Relaxed structures from a DFT study of a vacancy of O in TiO2 (P42/mnm)

They can include metastable forms, forms that only their symmetry keeps from distorting, and reference structures, such as a clean host or a free molecule. Many lattices were held, and may come from another functional. Learned potentials proposed many of the starting structures, and made any amorphous part.

A supercell with the defect (95 O and 48 Ti atoms, charge +2), relaxed in r2SCAN:
143
Lattice="0 9.1924 8.8595 9.1924 0 -8.8595 0 9.1924 -8.8595" pbc="T T T"
O 7.803 7.793 -14.766
O 8.325 5.511 -13.281
O 5.497 8.296 -13.287
O 8.302 10.082 -13.288
Ti 9.135 4.533 -11.785
O 7.805 7.794 -11.809
Ti 4.605 9.197 -11.824
O 5.986 10.581 -11.826
O 7.781 12.376 -11.809
Ti 9.174 13.765 -11.818
Ti 6.831 11.424 -10.362
O 8.285 5.485 -10.326
Ti 6.909 6.921 -10.333
O 5.479 8.287 -10.322
O 3.693 10.074 -10.323
O 8.286 10.086 -10.34
O 5.492 12.882 -10.34
O 8.285 14.678 -10.348
O 7.78 3.183 -8.864
Ti 4.624 4.603 -8.864
Ti 9.17 4.575 -8.855
O 5.995 5.999 -8.859
O 1.404 10.588 -8.86
O 7.786 12.381 -8.889
Ti 9.129 13.731 -8.888
O 6.004 15.188 -8.861
O 7.804 16.987 -8.862
O 3.162 7.758 -8.849
O 7.781 7.807 -8.846
Ti 4.533 9.13 -8.848
O 5.988 10.584 -8.831
O 3.212 12.374 -8.845
Ti 2.14 6.735 -7.575
O 8.302 0.891 -7.384
Ti 6.913 2.313 -7.371
O 5.489 3.706 -7.384
O 3.687 5.546 -7.373
O 8.292 5.492 -7.379
Ti 6.891 6.884 -7.377
O 0.949 8.28 -7.373
O 8.3 10.115 -7.383
Ti 2.279 11.478 -7.378
Ti 6.937 11.534 -7.441
O 5.518 12.895 -7.383
O 8.324 14.704 -7.39
Ti 6.889 16.078 -7.384
O 5.429 8.255 -7.333
O 3.659 10.021 -7.332
O 6.001 1.404 -5.907
O 3.2 3.209 -5.906
O 7.794 3.197 -5.906
Ti 4.574 4.611 -5.907
O 6.008 5.979 -5.906
O 1.494 6.09 -5.905
O 7.777 7.814 -5.906
Ti 0.004 9.158 -5.904
Ti 9.182 9.207 -5.905
Ti 4.793 9.387 -5.907
O 1.381 10.6 -5.906
O 6.051 10.646 -5.907
O 3.216 12.369 -5.907
O 7.824 12.419 -5.906
Ti 4.596 13.77 -5.906
Ti 9.177 13.773 -5.907
O 6.009 15.184 -5.906
O 5.428 8.255 -4.481
O 3.659 10.02 -4.482
O 3.703 0.901 -4.427
Ti 2.3 2.305 -4.428
Ti 6.912 2.316 -4.441
O 0.917 3.729 -4.422
O 5.489 3.707 -4.429
O 3.688 5.547 -4.441
O 8.293 5.493 -4.435
Ti 6.896 6.884 -4.434
O 0.949 8.28 -4.44
O 8.301 10.115 -4.43
Ti 2.283 11.478 -4.434
Ti 6.935 11.534 -4.372
O 0.897 12.886 -4.435
O 5.518 12.895 -4.43
O 3.698 14.685 -4.436
Ti 6.894 16.076 -4.427
Ti 2.142 6.736 -4.235
O 5.995 6 -2.955
O 3.163 7.758 -2.964
O 7.782 7.808 -2.967
Ti 4.536 9.128 -2.967
O 1.403 10.588 -2.953
O 5.988 10.583 -2.983
O 3.211 12.375 -2.968
Ti 4.596 13.801 -2.956
O 1.4 15.187 -2.968
O 6.003 15.188 -2.952
O 3.203 16.99 -2.982
O 3.201 3.21 -2.949
Ti 4.625 4.607 -2.95
O 1.359 5.954 -2.857
Ti 0.005 9.212 -2.948
O 7.786 12.381 -2.924
Ti 2.323 16.11 -1.59
Ti 2.328 2.312 -1.475
O 0.89 3.687 -1.465
O 3.702 5.505 -1.465
Ti 6.909 6.924 -1.477
O 0.91 8.297 -1.464
O 5.479 8.288 -1.49
O 3.692 10.075 -1.491
O 8.287 10.086 -1.472
Ti 6.831 11.425 -1.451
Ti 2.325 11.505 -1.478
O 0.89 12.88 -1.487
O 5.491 12.881 -1.473
O 3.702 14.697 -1.488
O 0.91 17.489 -1.488
Ti 2.323 6.916 -1.363
O 1.359 15.146 -0.095
Ti 0.006 0.018 -0.002
Ti 4.597 4.607 0.002
O 1.4 5.995 0.014
O 3.203 7.798 0.029
Ti 0.018 9.195 0.004
Ti 4.6 9.202 0.009
O 1.402 10.601 0
O 5.986 10.581 0.013
O 3.201 12.401 -0.004
O 0.896 3.693 1.481
O 3.698 5.492 1.482
Ti 2.294 6.891 1.513
O 0.898 8.295 1.483
O 5.497 8.297 1.473
O 3.702 10.094 1.474
Ti 2.295 11.498 1.475
O 0.916 12.922 1.469
Ti 0.003 4.596 2.952
O 1.396 5.991 2.953
O 3.198 7.794 2.953
Ti 4.617 9.213 2.953
O 1.399 10.607 2.953
Ti 2.292 6.892 4.394
O 0.898 8.295 4.424
Ti 0.019 9.2 5.905
O 1.403 10.6 5.906
